Relaxed surfaces of TaW4 (R-3m)

Miller indices refer to the conventional cell with roughly a = 4.5 Å, c = 13.8 Å. A slab's termination, or an adsorbate's site, needn't be the most stable one. Unless it was free, the lattice is the bulk crystal's, which may come from another functional.

A (11-20) slab (4 Ta and 16 W atoms), relaxed in r2SCAN:
20
Lattice="5.2893 0 0 1.4416 6.8008 0 0 0 21.6669" pbc="T T F"
Ta 0 0 7.415
W 4.821 2.741 7.529
W 1.91 4.06 7.529
W 2.446 1.371 7.55
W 4.285 5.429 7.55
W 3.841 0.67 9.698
W 0.94 2.023 9.693
Ta 3.365 3.4 9.714
W 5.791 4.778 9.693
W 2.89 6.131 9.698
Ta 0 0 11.953
W 2.426 1.378 11.974
W 4.814 2.731 11.969
W 1.917 4.07 11.969
W 4.305 5.423 11.974
W 3.834 0.659 14.138
W 0.92 2.029 14.117
W 5.811 4.772 14.117
W 2.897 6.141 14.138
Ta 3.365 3.4 14.252

A (11-20) slab with H2O added as an adsorbate (2 H, 1 O, 8 Ta and 32 W atoms), relaxed in r2SCAN with the first 20 atoms held:
43
Lattice="-3.8477 6.8008 0 -6.731 -6.8008 0 0 0 21.6669" pbc="T T F"
Ta -5.289 0 6.165
Ta 0 0 6.165
W -7.199 -4.06 6.279
W -4.821 -2.741 6.279
W -7.735 -1.371 6.3
W -2.446 -1.371 6.3
W -8.133 1.371 6.3
W -2.843 1.371 6.3
W -5.758 2.741 6.279
W -3.379 4.06 6.279
W -5.791 -4.778 8.443
W -6.229 -2.023 8.443
W -9.13 -0.67 8.448
W -3.841 -0.67 8.448
W -6.738 0.67 8.448
W -1.448 0.67 8.448
W -4.35 2.023 8.443
W -4.787 4.778 8.443
Ta -3.365 -3.4 8.464
Ta -1.924 3.4 8.464
W -7.207 -4.072 10.717
W -4.815 -2.73 10.717
W -7.715 -1.378 10.722
W -2.43 -1.387 10.728
Ta -5.29 0.001 10.701
Ta 0 0 10.703
W -8.15 1.387 10.73
W -2.864 1.378 10.722
W -5.765 2.729 10.717
W -3.37 4.071 10.716
W -5.821 -4.768 12.858
W -6.212 -2.035 12.862
W -9.12 -0.649 12.893
W -3.835 -0.645 12.876
W -6.743 0.647 12.881
W -1.461 0.646 12.896
W -4.365 2.035 12.863
W -4.757 4.768 12.855
Ta -1.925 3.401 13.002
Ta -7.216 3.397 13.116
O -3.321 -3.352 15.374
H -6.242 3.538 15.643
H -3.788 -2.557 15.668

A (11-20) slab with NH3 added as an adsorbate (3 H, 1 N, 8 Ta and 32 W atoms), relaxed in r2SCAN with the first 20 atoms held:
44
Lattice="-3.8477 6.8008 0 -6.731 -6.8008 0 0 0 21.6669" pbc="T T F"
Ta -5.289 0 6.165
Ta 0 0 6.165
W -7.199 -4.06 6.279
W -4.821 -2.741 6.279
W -7.735 -1.371 6.3
W -2.446 -1.371 6.3
W -8.133 1.371 6.3
W -2.843 1.371 6.3
W -5.758 2.741 6.279
W -3.379 4.06 6.279
W -5.791 -4.778 8.443
W -6.229 -2.023 8.443
W -9.13 -0.67 8.448
W -3.841 -0.67 8.448
W -6.738 0.67 8.448
W -1.448 0.67 8.448
W -4.35 2.023 8.443
W -4.787 4.778 8.443
Ta -3.365 -3.4 8.464
Ta -1.924 3.4 8.464
W -7.209 -4.073 10.716
W -4.816 -2.729 10.714
W -7.715 -1.378 10.723
W -2.43 -1.389 10.731
Ta -5.289 0 10.699
Ta 0 0 10.704
W -8.148 1.389 10.731
W -2.864 1.378 10.723
W -5.763 2.729 10.715
W -3.37 4.073 10.716
W -5.823 -4.769 12.857
W -6.21 -2.037 12.86
W -9.119 -0.648 12.899
W -3.835 -0.644 12.88
W -6.744 0.644 12.879
W -1.459 0.647 12.899
W -4.368 2.037 12.86
W -4.755 4.769 12.857
Ta -1.923 3.4 13.003
Ta -3.365 -3.4 13.142
N -3.359 -3.379 15.436
H -4.307 -3.373 15.799
H -2.885 -2.543 15.766
H -6.72 2.612 15.805

A (11-20) slab with NH3 added as an adsorbate (3 H, 1 N, 8 Ta and 32 W atoms), relaxed in r2SCAN with the first 20 atoms held:
44
Lattice="-3.8477 6.8008 0 -6.731 -6.8008 0 0 0 21.6669" pbc="T T F"
Ta -5.289 0 6.165
Ta 0 0 6.165
W -7.199 -4.06 6.279
W -4.821 -2.741 6.279
W -7.735 -1.371 6.3
W -2.446 -1.371 6.3
W -8.133 1.371 6.3
W -2.843 1.371 6.3
W -5.758 2.741 6.279
W -3.379 4.06 6.279
W -5.791 -4.778 8.443
W -6.229 -2.023 8.443
W -9.13 -0.67 8.448
W -3.841 -0.67 8.448
W -6.738 0.67 8.448
W -1.448 0.67 8.448
W -4.35 2.023 8.443
W -4.787 4.778 8.443
Ta -3.365 -3.4 8.464
Ta -1.924 3.4 8.464
W -7.206 -4.072 10.715
W -4.806 -2.717 10.725
W -7.714 -1.378 10.719
W -2.418 -1.377 10.721
Ta -10.576 0.001 10.701
Ta -5.291 0.001 10.704
W -8.157 1.378 10.72
W -2.87 1.361 10.73
W -5.764 2.728 10.713
W -3.369 4.071 10.715
W -5.814 -4.759 12.879
W -6.225 -2.031 12.853
W -9.122 -0.656 12.888
W -6.758 0.652 12.884
W -1.438 0.657 12.875
W -4.379 2.038 12.853
W -4.761 4.772 12.864
W -3.828 -0.651 13.023
Ta -7.21 3.387 12.974
Ta -1.926 3.391 13
N -3.856 -0.627 15.317
H -3.604 0.307 15.626
H -3.184 -1.278 15.708
H -4.778 -0.844 15.683

A (01-15) slab (4 Ta and 16 W atoms), relaxed in r2SCAN:
20
Lattice="4.5113 0 0 2.2556 7.9745 0 0 0 21.7066" pbc="T T F"
Ta 4.511 3.18 7.436
W 2.256 1.555 7.546
W 4.511 6.347 7.547
W 4.511 0.004 7.588
W 2.256 4.816 7.557
Ta 2.256 0.002 9.738
W 4.511 1.608 9.741
W 2.256 3.173 9.679
W 4.511 4.789 9.72
W 2.256 6.362 9.715
W 2.256 1.608 12.028
W 4.511 3.173 11.966
Ta 2.256 4.78 11.969
W 4.511 6.393 11.991
W 2.256 7.967 11.987
W 4.511 4.777 14.119
W 4.511 7.939 14.149
W 2.256 3.226 14.161
W 2.256 6.408 14.159
Ta 4.511 1.601 14.271

A (01-15) slab with H2O added as an adsorbate (2 H, 1 O, 8 Ta and 32 W atoms), relaxed in r2SCAN with the first 20 atoms held:
43
Lattice="2.2556 7.9745 0 -9.0226 0 0 0 0 21.7066" pbc="T T F"
Ta -4.511 3.18 6.186
Ta 0 3.18 6.186
W -4.511 0.004 6.338
W 0 0.004 6.338
W -6.767 1.555 6.296
W -2.256 1.555 6.296
W -6.767 4.816 6.307
W -2.256 4.816 6.307
W -4.511 6.347 6.297
W 0 6.347 6.297
W -6.767 3.173 8.429
W -2.256 3.173 8.429
Ta -6.767 0.002 8.488
Ta -2.256 0.002 8.488
W -4.511 1.608 8.491
W 0 1.608 8.491
W -4.511 4.789 8.47
W 0 4.789 8.47
W -6.767 6.362 8.465
W -2.256 6.362 8.465
W -4.511 3.173 10.715
W -0.001 3.172 10.711
Ta -6.768 4.778 10.715
Ta -2.256 4.778 10.718
W -4.512 6.392 10.737
W 0 6.394 10.74
W -6.767 7.968 10.733
W -2.256 7.965 10.737
W -6.754 1.605 10.781
W -2.27 1.605 10.783
W -6.77 3.235 12.902
W -2.256 3.234 12.908
W -4.516 4.784 12.869
W 0.001 4.778 12.875
W -6.767 6.407 12.914
W -2.255 6.406 12.905
W -4.512 7.932 12.895
W 0 7.935 12.898
Ta 0.002 1.602 13.018
Ta -4.509 1.603 13.152
O -4.556 1.617 15.412
H -5.079 0.853 15.698
H -5.031 2.414 15.689

A (01-15) slab with NH3 added as an adsorbate (3 H, 1 N, 8 Ta and 32 W atoms), relaxed in r2SCAN with the first 20 atoms held:
44
Lattice="2.2556 7.9745 0 -9.0226 0 0 0 0 21.7066" pbc="T T F"
Ta -4.511 3.18 6.186
Ta 0 3.18 6.186
W -4.511 0.004 6.338
W 0 0.004 6.338
W -6.767 1.555 6.296
W -2.256 1.555 6.296
W -6.767 4.816 6.307
W -2.256 4.816 6.307
W -4.511 6.347 6.297
W 0 6.347 6.297
W -6.767 3.173 8.429
W -2.256 3.173 8.429
Ta -6.767 0.002 8.488
Ta -2.256 0.002 8.488
W -4.511 1.608 8.491
W 0 1.608 8.491
W -4.511 4.789 8.47
W 0 4.789 8.47
W -6.767 6.362 8.465
W -2.256 6.362 8.465
W -4.512 3.175 10.714
W -0.001 3.171 10.712
Ta -6.768 4.777 10.715
Ta -2.255 4.779 10.717
W -4.513 6.393 10.739
W 0.002 6.394 10.738
W -6.767 7.968 10.733
W -2.256 7.964 10.735
W -6.752 1.605 10.785
W -2.272 1.606 10.785
W -6.773 3.235 12.905
W -2.254 3.237 12.907
W -4.515 4.78 12.865
W 0.001 4.78 12.878
W -6.768 6.406 12.915
W -2.252 6.409 12.901
W -4.514 7.933 12.899
W 0.002 7.933 12.896
Ta -0.001 1.603 13.02
Ta -4.513 1.604 13.181
N -4.532 1.608 15.474
H -4.115 0.758 15.838
H -5.49 1.664 15.807
H -4.02 2.406 15.838

A (01-15) slab with NH3 added as an adsorbate (3 H, 1 N, 8 Ta and 32 W atoms), relaxed in r2SCAN with the first 20 atoms held:
44
Lattice="2.2556 7.9745 0 -9.0226 0 0 0 0 21.7066" pbc="T T F"
Ta -4.511 3.18 6.186
Ta 0 3.18 6.186
W -4.511 0.004 6.338
W 0 0.004 6.338
W -6.767 1.555 6.296
W -2.256 1.555 6.296
W -6.767 4.816 6.307
W -2.256 4.816 6.307
W -4.511 6.347 6.297
W 0 6.347 6.297
W -6.767 3.173 8.429
W -2.256 3.173 8.429
Ta -6.767 0.002 8.488
Ta -2.256 0.002 8.488
W -4.511 1.608 8.491
W 0 1.608 8.491
W -4.511 4.789 8.47
W 0 4.789 8.47
W -6.767 6.362 8.465
W -2.256 6.362 8.465
W -4.511 3.17 10.711
W -0.001 3.17 10.71
Ta -6.768 4.777 10.714
Ta -2.255 4.777 10.712
W -4.511 6.387 10.734
W 0 6.393 10.731
W -6.752 7.965 10.746
W -2.271 7.966 10.746
W -6.767 1.607 10.779
W -2.256 1.601 10.772
W -6.771 3.224 12.905
W -2.255 3.223 12.914
W -4.509 4.774 12.86
W -0.002 4.781 12.874
W -6.778 6.387 12.898
W -2.242 6.389 12.897
W 0.002 7.929 12.909
Ta -4.501 1.607 13.005
Ta -0.013 1.61 13.003
W -4.512 7.934 13.036
N -4.521 7.913 15.333
H -6.548 0.847 15.723
H -3.852 7.232 15.678
H -5.442 7.645 15.67
